Relaxed structures from a DFT study of one Ni atom on free-standing monolayer 1H-WS2 with two S vacancies, one in each face and as close as they can be

They can include metastable forms and reference structures, such as a clean host or a free molecule. Learned potentials proposed many of the starting structures, and made any amorphous part.

A slab (NiS52W27, net moment 2 μB), relaxed in r2SCAN+rVV10:
80
Lattice="14.2655 8.2362 0 -14.2655 8.2362 0 0 0 17" pbc="T T F"
S -1.544 2.687 6.818
S 1.542 2.687 6.818
S -4.744 2.761 6.817
S 4.741 2.761 6.817
S -9.535 5.527 6.822
S -6.345 5.515 6.817
S -3.162 5.491 6.817
S -0.001 5.486 6.823
S 3.159 5.491 6.817
S 6.343 5.515 6.817
S 9.533 5.527 6.822
S -11.188 8.263 6.818
S -7.951 8.262 6.817
S -4.756 8.259 6.818
S -1.585 8.255 6.817
S 1.583 8.255 6.817
S 4.754 8.259 6.818
S 7.948 8.262 6.817
S 11.185 8.263 6.818
S -6.339 11.007 6.817
S -3.157 11.024 6.817
S -0.001 11.019 6.816
S 3.154 11.024 6.817
S 6.336 11.007 6.817
S -1.537 13.827 6.817
S 1.535 13.827 6.817
W -1.472 0.872 8.391
W 1.469 0.872 8.391
W -0.001 3.637 8.386
W -6.338 3.682 8.378
W -3.153 3.653 8.379
W 3.15 3.653 8.379
W 6.336 3.682 8.378
W -7.939 6.433 8.379
W -4.751 6.421 8.377
W -1.584 6.416 8.379
W 1.582 6.416 8.379
W 4.749 6.421 8.377
W 7.936 6.433 8.379
W -11.136 6.452 8.385
W 11.134 6.452 8.385
W -9.547 9.173 8.379
W -6.351 9.174 8.377
W -3.167 9.183 8.377
W -0.001 9.178 8.378
W 3.165 9.183 8.377
W 6.348 9.174 8.377
W 9.544 9.173 8.379
W -4.747 11.928 8.379
W 4.744 11.928 8.379
W -1.57 11.95 8.378
W 1.567 11.95 8.378
W -0.001 14.797 8.39
S -1.554 2.686 9.946
S 1.552 2.686 9.946
S -4.747 2.763 9.938
S 4.745 2.763 9.938
S -9.53 5.524 9.939
S -6.344 5.514 9.938
S -3.164 5.492 9.939
S -0.001 5.493 9.94
S 3.162 5.492 9.939
S 6.342 5.514 9.938
S 9.527 5.524 9.939
S -11.184 8.272 9.946
S -7.948 8.263 9.939
S -4.756 8.259 9.935
S -1.586 8.256 9.938
S 1.583 8.256 9.938
S 4.754 8.259 9.935
S 7.946 8.263 9.939
S 11.181 8.272 9.946
S -6.339 11.006 9.938
S -3.157 11.021 9.939
S -0.001 11.015 9.937
S 3.154 11.021 9.939
S 6.337 11.006 9.938
S -1.531 13.819 9.946
S 1.529 13.819 9.946
Ni -0.001 0.02 10.184

A slab (NiS52W27, net moment 2 μB), relaxed in r2SCAN+rVV10:
80
Lattice="14.2655 8.2362 0 -14.2655 8.2362 0 0 0 17" pbc="T T F"
S -4.79 2.765 6.944
S -1.623 2.786 6.9
S 1.621 2.786 6.9
S 4.788 2.765 6.944
S -6.359 5.499 6.931
S -3.192 5.519 6.925
S 3.19 5.519 6.925
S 6.356 5.499 6.931
S -11.044 8.248 6.9
S -7.892 8.24 6.925
S -4.757 8.236 6.931
S -1.586 8.217 6.931
S 1.583 8.217 6.931
S 4.754 8.236 6.931
S 7.889 8.24 6.925
S 11.041 8.248 6.9
S -3.186 10.949 6.925
S -0.001 10.942 6.944
S 3.183 10.949 6.925
S -6.326 10.992 6.931
S 6.323 10.992 6.931
S -1.603 13.674 6.9
S 1.6 13.674 6.9
S -9.537 5.506 6.957
S -0.001 5.461 6.957
S 9.535 5.506 6.957
W -1.864 1.076 8.501
W 1.862 1.076 8.501
W -0.001 3.602 8.5
W -6.369 3.676 8.499
W -3.201 3.715 8.499
W 3.198 3.715 8.499
W 6.366 3.676 8.499
W -11.147 6.435 8.5
W -7.925 6.42 8.499
W -4.772 6.415 8.499
W -1.6 6.4 8.499
W 1.597 6.4 8.499
W 4.77 6.415 8.499
W 7.923 6.42 8.499
W 11.145 6.435 8.5
Ni 14.264 8.235 8.507
W -9.45 9.149 8.499
W -3.171 9.133 8.499
W -0.001 9.12 8.499
W 3.169 9.133 8.498
W 9.448 9.149 8.499
W -6.326 9.16 8.499
W 6.323 9.16 8.499
W -1.619 11.844 8.499
W 1.616 11.844 8.499
W -4.745 11.888 8.499
W 4.742 11.888 8.499
W -0.001 14.319 8.501
S -9.537 5.505 10.042
S -0.001 5.462 10.042
S 9.534 5.505 10.042
S -4.79 2.765 10.054
S -1.624 2.787 10.1
S 1.622 2.787 10.1
S 4.788 2.765 10.054
S -6.358 5.499 10.066
S -3.193 5.519 10.073
S 3.19 5.52 10.073
S 6.356 5.499 10.066
S -11.042 8.248 10.1
S -7.891 8.24 10.073
S -4.757 8.236 10.066
S -1.586 8.217 10.066
S 1.583 8.217 10.066
S 4.754 8.236 10.066
S 7.889 8.24 10.072
S 11.039 8.248 10.1
S -3.186 10.949 10.073
S -0.001 10.942 10.054
S 3.183 10.948 10.072
S -6.326 10.992 10.066
S 6.323 10.992 10.066
S -1.604 13.673 10.1
S 1.601 13.673 10.1
